Relaxed point defects in LuBiO2 (R-3m)

Each is one defect in a periodic cell, named by the atoms that it adds and removes. Nearby atoms may have rearranged, and its site needn't be the most stable one. Unless it was free, the lattice is the bulk crystal's, which may come from another functional.

One O vacancy (Bi12Lu12O23), relaxed in PBEsol:
47
Lattice="-6.8156 1.9675 -6.866 -8.5195 -4.9188 -13.732 -10.2234 -5.9025 0" pbc="T T T"
Bi -18.76 -6.863 -17.206
Bi -13.64 -3.962 -17.175
O -18.73 -6.875 -14.82
O -15.363 -6.894 -14.816
O -10.215 -3.948 -14.791
O -13.694 -3.909 -14.697
Lu -20.42 -7.864 -13.776
Lu -17.059 -7.921 -13.768
Lu -15.344 -5.033 -13.763
Lu -11.926 -4.918 -13.742
O -15.302 -8.835 -12.694
O -13.616 -5.954 -12.715
O -17.06 -5.942 -12.683
O -11.881 -2.936 -12.709
O -18.78 -8.83 -12.637
O -10.253 -5.92 -12.638
Bi -15.337 -8.855 -10.376
Bi -12.016 -2.953 -10.382
Bi -13.62 -5.929 -10.34
Bi -10.187 -5.881 -10.304
Bi -17.005 -5.838 -10.335
Bi -8.547 -2.946 -10.309
O -13.615 -5.897 -7.954
O -11.948 -2.972 -7.95
O -5.111 -2.951 -7.945
O -6.823 0.014 -7.925
O -10.155 -5.863 -7.832
O -8.528 -3.018 -7.831
Lu -15.316 -6.866 -6.91
Lu -11.917 -6.88 -6.873
Lu -13.686 -3.927 -6.902
Lu -10.327 -3.886 -6.897
Lu -6.733 -3.887 -6.919
Lu -8.518 -0.983 -6.876
O -13.624 -7.866 -5.848
O -15.334 -4.963 -5.771
O -11.972 -4.917 -5.817
O -10.26 -1.928 -5.849
O -6.779 -1.935 -5.843
Bi -8.51 -4.913 -4.046
Bi -11.855 -4.922 -3.469
Bi -6.861 -2.044 -3.516
Bi -3.386 -1.955 -3.477
O -3.382 -1.953 -1.093
O -8.557 -4.941 -0.923
Lu -5.11 -2.95 -0.072
Lu -10.218 -5.899 0.001
